Relaxed structures: Pm-3m BaZrO3(100) on Ibam Na3AgO2(110)

4 cells of BaZrO3(100) on 2 of Na3AgO2(110), with [011] along [001]; the film is strained by +1.6% and −1.7% in the plane and +0.3% along its normal. The learned potential PET-MAD placed the film on the substrate, for up to three pairs of terminations. DFT then relaxed up to 6 Å on each side of the interface, with the rest of the substrate held and the rest of the film rigid, and the same atoms of each slab alone.

The interface (20 Ag, 20 Ba, 60 Na, 100 O and 20 Zr atoms), relaxed in r2SCAN+rVV10:
220
Lattice="5.8319 0 0 0 12.0514 0 0 0 57.6" pbc="T T F"
Na 4.107 0.372 6.635
Na 1.192 6.398 6.635
O 5.536 1.925 7.126
O 2.62 7.951 7.126
Na 1.273 3.345 7.789
Na 4.37 3.701 7.75
Na 4.189 9.371 7.789
Na 1.454 9.727 7.75
O 0.104 5.243 8.315
O 3.02 11.269 8.315
Ag 2.864 1.202 8.964
Ag 5.754 1.171 9.013
Ag 2.838 7.196 9.013
Ag 5.78 7.227 8.964
O 2.88 3.207 9.547
O 5.796 9.233 9.547
Na 1.472 4.893 10.139
Na 4.392 4.91 10.133
Na 1.476 10.936 10.133
Na 4.388 10.919 10.139
O 0.014 0.518 10.99
O 2.93 6.544 10.99
Na 1.443 2.382 11.38
Na 4.363 2.386 11.375
Na 1.447 8.412 11.375
Na 4.359 8.408 11.38
O 5.826 4.226 11.816
O 2.91 10.252 11.816
Na 1.458 5.903 12.638
Na 4.374 5.903 12.638
Na 1.458 11.929 12.638
Na 4.374 11.929 12.638
O 2.916 1.617 13.122
O 0 7.643 13.122
Ag 0 3.59 13.796
Ag 2.916 3.59 13.796
Ag 0 9.616 13.796
Ag 2.916 9.616 13.796
O 2.916 5.564 14.471
O 0 11.589 14.471
Na 1.458 1.278 14.955
Na 4.374 1.278 14.955
Na 1.458 7.303 14.955
Na 4.374 7.303 14.955
O 0 2.949 15.78
O 2.916 8.975 15.78
Na 1.458 4.799 16.209
Na 4.374 4.799 16.209
Na 1.458 10.825 16.209
Na 4.374 10.825 16.209
O 2.916 0.623 16.638
O 0 6.649 16.638
Na 1.458 2.295 17.464
Na 4.374 2.295 17.464
Na 1.458 8.32 17.464
Na 4.374 8.32 17.464
O 2.916 4.035 17.948
O 0 10.06 17.948
Ag 0 6.008 18.622
Ag 2.916 6.008 18.622
Ag 0 12.034 18.622
Ag 2.916 12.034 18.622
O 0 1.955 19.297
O 2.916 7.981 19.297
Na 1.458 3.695 19.781
Na 4.374 3.695 19.781
Na 1.458 9.721 19.781
Na 4.374 9.721 19.781
O 0 5.367 20.606
O 2.916 11.392 20.606
Na 1.458 1.191 21.035
Na 4.374 1.191 21.035
Na 1.458 7.217 21.035
Na 4.374 7.217 21.035
O 2.916 3.041 21.464
O 0 9.067 21.464
Na 1.458 4.712 22.29
Na 4.374 4.712 22.29
Na 1.458 10.738 22.29
Na 4.374 10.738 22.29
O 0 0.426 22.773
O 2.916 6.452 22.773
Ag 0 2.4 23.448
Ag 2.916 2.4 23.448
Ag 0 8.425 23.448
Ag 2.916 8.425 23.448
O 0 4.373 24.122
O 2.916 10.398 24.122
Na 1.458 0.087 24.606
Na 4.374 0.087 24.606
Na 1.458 6.113 24.606
Na 4.374 6.113 24.606
O 2.927 1.796 25.412
O 5.809 7.756 25.477
Na 1.452 3.624 25.875
Na 4.429 3.65 25.884
Na 1.413 9.633 25.89
Na 4.346 9.603 25.911
O 5.819 11.433 26.218
O 2.945 5.45 26.291
Na 4.385 1.185 27.03
Na 1.493 7.001 27.001
Na 1.508 1.159 27.059
Na 4.375 7.153 27.425
O 2.769 8.746 27.64
O 0.05 2.902 27.672
Ag 2.945 4.655 28.193
Ag 2.912 10.697 28.324
Ag 0.001 11.296 28.315
O 2.975 0.656 28.691
Ag 0.032 4.737 28.696
Na 1.423 8.233 29.355
Na 4.537 2.128 29.536
Na 1.444 2.156 29.553
O 5.782 6.532 29.787
O 3.02 3.778 30.03
O 0.049 0.217 30.146
Na 3.228 6.341 30.707
Na 3.005 0.271 30.892
Na 5.81 9.846 30.962
O 1.611 8.136 31.589
Zr 0.136 6.524 31.907
O 1.59 2.007 32.038
Zr 3.03 3.576 32.017
O 4.503 8.121 31.982
Zr 0.096 0.565 32.1
O 4.433 2.005 32.056
O 1.643 5.178 32.225
O 4.508 5.114 32.256
Zr 2.997 9.509 32.306
O 1.55 10.999 32.264
O 4.392 11.028 32.29
Ba 0.115 3.578 34.093
O 0.186 6.764 34.141
O 0.099 0.605 34.218
Ba 3.01 0.622 34.224
O 3.006 3.48 34.19
Ba 3.054 6.46 34.218
O 2.91 9.282 34.235
Ba 0.073 9.566 34.303
O 4.486 5.059 36.227
O 4.465 11.057 36.232
Zr 0.1 0.553 36.286
O 1.565 2.033 36.331
O 4.464 2.029 36.333
Zr 3.02 3.542 36.277
O 1.569 5.063 36.259
Zr 0.117 6.57 36.252
O 4.479 8.072 36.337
O 1.557 11.064 36.261
O 1.545 8.078 36.414
Zr 3.006 9.551 36.354
O 0.1 0.531 38.392
Ba 3.016 0.531 38.392
Ba 0.1 3.544 38.392
O 3.016 3.544 38.392
O 0.1 6.557 38.392
Ba 3.016 6.557 38.392
Ba 0.1 9.57 38.392
O 3.016 9.57 38.392
Zr 0.1 0.531 40.495
O 1.558 2.037 40.495
O 4.474 2.037 40.495
Zr 3.016 3.544 40.495
O 1.558 5.05 40.495
O 4.474 5.05 40.495
Zr 0.1 6.557 40.495
O 1.558 8.063 40.495
O 4.474 8.063 40.495
Zr 3.016 9.57 40.495
O 1.558 11.076 40.495
O 4.474 11.076 40.495
O 0.1 0.531 42.598
Ba 3.016 0.531 42.598
Ba 0.1 3.544 42.598
O 3.016 3.544 42.598
O 0.1 6.557 42.598
Ba 3.016 6.557 42.598
Ba 0.1 9.57 42.598
O 3.016 9.57 42.598
Zr 0.1 0.531 44.7
O 1.558 2.037 44.7
O 4.474 2.037 44.7
Zr 3.016 3.544 44.7
O 1.558 5.05 44.7
O 4.474 5.05 44.7
Zr 0.1 6.557 44.7
O 1.558 8.063 44.7
O 4.474 8.063 44.7
Zr 3.016 9.57 44.7
O 1.558 11.076 44.7
O 4.474 11.076 44.7
O 0.101 0.529 46.79
Ba 3.019 0.533 46.767
Ba 0.103 3.546 46.767
O 3.017 3.542 46.79
O 0.101 6.554 46.79
Ba 3.019 6.559 46.767
Ba 0.103 9.572 46.767
O 3.017 9.567 46.79
Zr 0.102 0.532 48.942
O 1.557 2.036 48.916
O 4.47 2.033 48.915
Zr 3.018 3.545 48.942
O 1.554 5.046 48.915
O 4.473 5.049 48.916
Zr 0.102 6.558 48.942
O 1.557 8.062 48.916
O 4.47 8.059 48.915
Zr 3.018 9.57 48.942
O 1.554 11.071 48.915
O 4.473 11.075 48.916
Ba 3.023 0.539 50.836
Ba 0.107 3.552 50.836
Ba 3.023 6.565 50.836
Ba 0.107 9.578 50.836
O 0.094 0.522 50.985
O 3.01 3.535 50.985
O 0.094 6.548 50.985
O 3.01 9.561 50.985

The strained slab of Pm-3m BaZrO3(100) alone (20 Ba, 60 O and 20 Zr atoms), relaxed in r2SCAN+rVV10:
100
Lattice="5.8319 0 0 0 12.0514 0 0 0 32" pbc="T T F"
Zr 0.099 0.533 6.629
O 1.56 2.037 6.599
O 4.474 2.037 6.602
Zr 3.015 3.546 6.629
O 1.558 5.05 6.602
O 4.476 5.05 6.599
Zr 0.099 6.559 6.629
O 1.56 8.063 6.599
O 4.474 8.063 6.602
Zr 3.015 9.572 6.629
O 1.558 11.076 6.602
O 4.476 11.076 6.599
Ba 3.016 0.536 8.538
Ba 0.1 3.549 8.538
Ba 3.016 6.562 8.538
Ba 0.1 9.575 8.538
O 0.102 0.531 8.612
O 3.018 3.544 8.612
O 0.102 6.557 8.612
O 3.018 9.57 8.612
Zr 0.097 0.533 10.733
O 1.558 2.038 10.723
O 4.471 2.037 10.725
Zr 3.013 3.546 10.733
O 1.555 5.05 10.725
O 4.474 5.051 10.723
Zr 0.097 6.559 10.733
O 1.558 8.063 10.723
O 4.471 8.063 10.725
Zr 3.013 9.572 10.733
O 1.555 11.076 10.725
O 4.474 11.076 10.723
O 0.099 0.534 12.809
Ba 3.015 0.534 12.809
Ba 0.099 3.547 12.809
O 3.015 3.547 12.809
O 0.099 6.56 12.809
Ba 3.015 6.56 12.809
Ba 0.099 9.573 12.809
O 3.015 9.573 12.809
Zr 0.099 0.534 14.912
O 1.557 2.041 14.912
O 4.473 2.041 14.912
Zr 3.015 3.547 14.912
O 1.557 5.053 14.912
O 4.473 5.053 14.912
Zr 0.099 6.56 14.912
O 1.557 8.066 14.912
O 4.473 8.066 14.912
Zr 3.015 9.573 14.912
O 1.557 11.079 14.912
O 4.473 11.079 14.912
O 0.099 0.534 17.014
Ba 3.015 0.534 17.014
Ba 0.099 3.547 17.014
O 3.015 3.547 17.014
O 0.099 6.56 17.014
Ba 3.015 6.56 17.014
Ba 0.099 9.573 17.014
O 3.015 9.573 17.014
Zr 0.099 0.534 19.117
O 1.557 2.041 19.117
O 4.473 2.041 19.117
Zr 3.015 3.547 19.117
O 1.557 5.053 19.117
O 4.473 5.053 19.117
Zr 0.099 6.56 19.117
O 1.557 8.066 19.117
O 4.473 8.066 19.117
Zr 3.015 9.573 19.117
O 1.557 11.079 19.117
O 4.473 11.079 19.117
O 0.099 0.532 21.206
Ba 3.018 0.536 21.183
Ba 0.102 3.549 21.183
O 3.015 3.545 21.206
O 0.099 6.558 21.206
Ba 3.018 6.562 21.183
Ba 0.102 9.575 21.183
O 3.015 9.57 21.206
O 1.556 2.039 23.333
O 4.469 2.036 23.331
O 1.553 5.049 23.331
O 4.472 5.052 23.333
O 1.556 8.065 23.333
O 4.469 8.062 23.331
O 1.553 11.075 23.331
O 4.472 11.078 23.333
Zr 0.101 0.535 23.359
Zr 3.017 3.548 23.359
Zr 0.101 6.561 23.359
Zr 3.017 9.574 23.359
Ba 3.022 0.542 25.253
Ba 0.106 3.555 25.253
Ba 3.022 6.568 25.253
Ba 0.106 9.581 25.253
O 0.093 0.525 25.401
O 3.009 3.538 25.401
O 0.093 6.551 25.401
O 3.009 9.564 25.401

The interface (20 Ag, 20 Ba, 60 Na, 100 O and 20 Zr atoms), relaxed in r2SCAN+rVV10:
220
Lattice="5.8319 0 0 0 12.0514 0 0 0 57.6" pbc="T T F"
Na 4.107 0.372 6.579
Na 1.192 6.398 6.579
O 5.536 1.925 7.071
O 2.62 7.951 7.071
Na 1.273 3.345 7.734
Na 4.37 3.701 7.695
Na 4.189 9.371 7.734
Na 1.454 9.727 7.695
O 0.104 5.243 8.259
O 3.02 11.269 8.259
Ag 2.864 1.202 8.908
Ag 5.78 7.227 8.908
Ag 5.754 1.171 8.958
Ag 2.838 7.196 8.958
O 2.88 3.207 9.491
O 5.796 9.233 9.491
Na 1.472 4.893 10.083
Na 4.392 4.91 10.078
Na 1.476 10.936 10.078
Na 4.388 10.919 10.083
O 0.014 0.518 10.935
O 2.93 6.544 10.935
Na 1.443 2.382 11.325
Na 4.363 2.386 11.319
Na 1.447 8.412 11.319
Na 4.359 8.408 11.325
O 5.826 4.226 11.761
O 2.91 10.252 11.761
Na 1.458 5.903 12.582
Na 4.374 5.903 12.582
Na 1.458 11.929 12.582
Na 4.374 11.929 12.582
O 2.916 1.617 13.066
O 0 7.643 13.066
Ag 0 3.59 13.741
Ag 2.916 3.59 13.741
Ag 0 9.616 13.741
Ag 2.916 9.616 13.741
O 2.916 5.564 14.415
O 0 11.589 14.415
Na 1.458 1.278 14.899
Na 4.374 1.278 14.899
Na 1.458 7.303 14.899
Na 4.374 7.303 14.899
O 0 2.949 15.725
O 2.916 8.975 15.725
Na 1.458 4.799 16.154
Na 4.374 4.799 16.154
Na 1.458 10.825 16.154
Na 4.374 10.825 16.154
O 2.916 0.623 16.582
O 0 6.649 16.582
Na 1.458 2.295 17.408
Na 4.374 2.295 17.408
Na 1.458 8.32 17.408
Na 4.374 8.32 17.408
O 2.916 4.035 17.892
O 0 10.06 17.892
Ag 0 6.008 18.567
Ag 2.916 6.008 18.567
Ag 0 12.034 18.567
Ag 2.916 12.034 18.567
O 0 1.955 19.241
O 2.916 7.981 19.241
Na 1.458 3.695 19.725
Na 4.374 3.695 19.725
Na 1.458 9.721 19.725
Na 4.374 9.721 19.725
O 0 5.367 20.551
O 2.916 11.392 20.551
Na 1.458 1.191 20.98
Na 4.374 1.191 20.98
Na 1.458 7.217 20.98
Na 4.374 7.217 20.98
O 2.916 3.041 21.408
O 0 9.067 21.408
Na 1.458 4.712 22.234
Na 4.374 4.712 22.234
Na 1.458 10.738 22.234
Na 4.374 10.738 22.234
O 0 0.426 22.718
O 2.916 6.452 22.718
Ag 0 2.4 23.393
Ag 2.916 2.4 23.393
Ag 0 8.425 23.393
Ag 2.916 8.425 23.393
O 0 4.373 24.067
O 2.916 10.398 24.067
Na 1.458 0.087 24.551
Na 4.374 0.087 24.551
Na 1.458 6.113 24.551
Na 4.374 6.113 24.551
O 2.905 1.757 25.375
O 0.009 7.784 25.373
Na 1.459 3.608 25.804
Na 4.371 3.591 25.791
Na 1.454 9.634 25.803
Na 4.376 9.619 25.792
O 2.946 5.452 26.22
O 5.8 11.476 26.226
Na 1.439 1.026 26.997
Na 1.474 7.055 26.992
Na 4.362 1.161 27.143
Na 4.382 7.188 27.136
O 5.825 2.823 27.547
O 2.921 8.849 27.545
Ag 2.942 4.804 28.201
Ag 5.736 4.794 28.191
Ag 3.007 10.819 28.192
Ag 5.803 10.827 28.208
O 0 6.79 28.839
O 2.912 0.76 28.852
Na 1.575 2.532 29.08
Na 1.341 8.558 29.081
Na 4.246 2.468 29.934
Na 4.487 8.489 29.924
O 2.738 4.096 30.148
O 0.172 10.109 30.154
Na 1.313 5.74 30.286
Na 1.604 11.751 30.305
O 4.549 2.454 32.243
O 4.128 8.474 32.231
O 1.391 0.14 32.336
Ba 4.218 5.711 32.282
O 1.402 6.128 32.335
Ba 4.509 11.735 32.274
Ba 1.529 2.789 32.422
Ba 1.332 8.789 32.428
O 0 4.25 34.235
O 2.925 4.311 34.175
O 2.894 10.334 34.205
O 5.798 10.285 34.17
Zr 4.388 2.721 34.309
Zr 1.395 5.807 34.347
Zr 4.287 8.752 34.303
Zr 1.45 11.841 34.343
O 2.84 1.34 34.46
O 2.838 7.306 34.546
O 5.759 7.296 34.455
O 5.758 1.207 34.561
O 4.336 2.878 36.442
O 4.33 8.904 36.437
Ba 1.43 2.784 36.488
O 1.401 5.688 36.456
Ba 4.324 5.76 36.468
Ba 1.403 8.809 36.485
O 1.443 11.707 36.454
Ba 4.343 11.784 36.471
O 2.875 1.265 38.542
O 5.791 1.265 38.542
Zr 4.333 2.771 38.542
O 2.875 4.278 38.542
O 5.791 4.278 38.542
Zr 1.417 5.784 38.542
O 2.875 7.291 38.542
O 5.791 7.291 38.542
Zr 4.333 8.797 38.542
O 2.875 10.303 38.542
O 5.791 10.303 38.542
Zr 1.417 11.81 38.542
Ba 1.417 2.771 40.645
O 4.333 2.771 40.645
O 1.417 5.784 40.645
Ba 4.333 5.784 40.645
Ba 1.417 8.797 40.645
O 4.333 8.797 40.645
O 1.417 11.81 40.645
Ba 4.333 11.81 40.645
O 2.875 1.265 42.748
O 5.791 1.265 42.748
Zr 4.333 2.771 42.748
O 2.875 4.278 42.748
O 5.791 4.278 42.748
Zr 1.417 5.784 42.748
O 2.875 7.291 42.748
O 5.791 7.291 42.748
Zr 4.333 8.797 42.748
O 2.875 10.303 42.748
O 5.791 10.303 42.748
Zr 1.417 11.81 42.748
Ba 1.417 2.771 44.85
O 4.333 2.771 44.85
O 1.417 5.784 44.85
Ba 4.333 5.784 44.85
Ba 1.417 8.797 44.85
O 4.333 8.797 44.85
O 1.417 11.81 44.85
Ba 4.333 11.81 44.85
O 2.877 1.262 46.935
O 5.791 1.263 46.934
Zr 4.33 2.77 46.926
O 2.875 4.276 46.934
O 5.793 4.275 46.935
Zr 1.414 5.783 46.926
O 2.877 7.287 46.935
O 5.791 7.289 46.934
Zr 4.33 8.796 46.926
O 2.875 10.301 46.934
O 5.793 10.3 46.935
Zr 1.414 11.808 46.926
O 4.336 2.768 49.048
O 1.42 5.781 49.048
O 4.336 8.794 49.048
O 1.42 11.807 49.048
Ba 1.417 2.772 49.122
Ba 4.333 5.785 49.122
Ba 1.417 8.798 49.122
Ba 4.333 11.811 49.122
Zr 4.333 2.771 51.031
Zr 1.417 5.784 51.031
Zr 4.333 8.797 51.031
Zr 1.417 11.81 51.031
O 2.879 1.261 51.06
O 5.792 1.261 51.057
O 2.876 4.274 51.057
O 5.795 4.274 51.06
O 2.879 7.287 51.06
O 5.792 7.287 51.057
O 2.876 10.3 51.057
O 5.795 10.3 51.06

The strained slab of Pm-3m BaZrO3(100) alone (20 Ba, 60 O and 20 Zr atoms), relaxed in r2SCAN+rVV10:
100
Lattice="5.8319 0 0 0 12.0514 0 0 0 32" pbc="T T F"
O 4.3 2.605 6.606
O 1.422 5.946 6.606
O 4.299 8.63 6.606
O 1.42 11.972 6.605
Ba 1.443 2.689 6.722
Ba 4.343 5.854 6.723
Ba 1.443 8.714 6.722
Ba 4.345 11.881 6.723
Zr 4.337 2.768 8.643
O 0.101 4.134 8.6
O 3.018 4.415 8.615
Zr 1.421 5.779 8.643
Zr 4.337 8.794 8.642
O 0.101 10.16 8.6
O 3.018 10.44 8.614
Zr 1.421 11.804 8.642
O 5.649 1.121 8.725
O 2.733 1.401 8.74
O 5.649 7.147 8.724
O 2.734 7.427 8.74
Ba 1.411 2.769 10.821
O 4.337 2.807 10.785
O 1.413 5.743 10.785
Ba 4.326 5.782 10.822
Ba 1.411 8.795 10.821
O 4.338 8.832 10.785
O 1.413 11.769 10.785
Ba 4.326 11.807 10.822
O 2.871 1.263 12.881
O 5.787 1.263 12.881
Zr 4.329 2.769 12.881
O 2.871 4.276 12.881
O 5.787 4.276 12.881
Zr 1.413 5.782 12.881
O 2.871 7.289 12.881
O 5.787 7.289 12.881
Zr 4.329 8.795 12.881
O 2.871 10.302 12.881
O 5.787 10.302 12.881
Zr 1.413 11.808 12.881
Ba 1.413 2.769 14.984
O 4.329 2.769 14.984
O 1.413 5.782 14.984
Ba 4.329 5.782 14.984
Ba 1.413 8.795 14.984
O 4.329 8.795 14.984
O 1.413 11.808 14.984
Ba 4.329 11.808 14.984
O 2.871 1.263 17.087
O 5.787 1.263 17.087
Zr 4.329 2.769 17.087
O 2.871 4.276 17.087
O 5.787 4.276 17.087
Zr 1.413 5.782 17.087
O 2.871 7.289 17.087
O 5.787 7.289 17.087
Zr 4.329 8.795 17.087
O 2.871 10.302 17.087
O 5.787 10.302 17.087
Zr 1.413 11.808 17.087
Ba 1.413 2.769 19.19
O 4.329 2.769 19.19
O 1.413 5.782 19.19
Ba 4.329 5.782 19.19
Ba 1.413 8.795 19.19
O 4.329 8.795 19.19
O 1.413 11.808 19.19
Ba 4.329 11.808 19.19
O 2.873 1.26 21.274
O 5.787 1.261 21.273
Zr 4.326 2.768 21.265
O 2.87 4.274 21.273
O 5.789 4.273 21.274
Zr 1.41 5.781 21.265
O 2.873 7.285 21.274
O 5.787 7.287 21.273
Zr 4.326 8.794 21.265
O 2.87 10.299 21.273
O 5.789 10.298 21.274
Zr 1.41 11.806 21.265
O 4.332 2.766 23.387
O 1.416 5.779 23.387
O 4.332 8.792 23.387
O 1.416 11.805 23.387
Ba 1.412 2.77 23.461
Ba 4.328 5.783 23.461
Ba 1.412 8.796 23.461
Ba 4.328 11.809 23.461
O 2.875 1.259 25.399
O 5.787 1.259 25.396
Zr 4.328 2.769 25.37
O 2.871 4.272 25.396
O 5.791 4.272 25.399
Zr 1.412 5.782 25.37
O 2.875 7.285 25.399
O 5.787 7.285 25.396
Zr 4.328 8.795 25.37
O 2.871 10.298 25.396
O 5.791 10.298 25.399
Zr 1.412 11.808 25.37
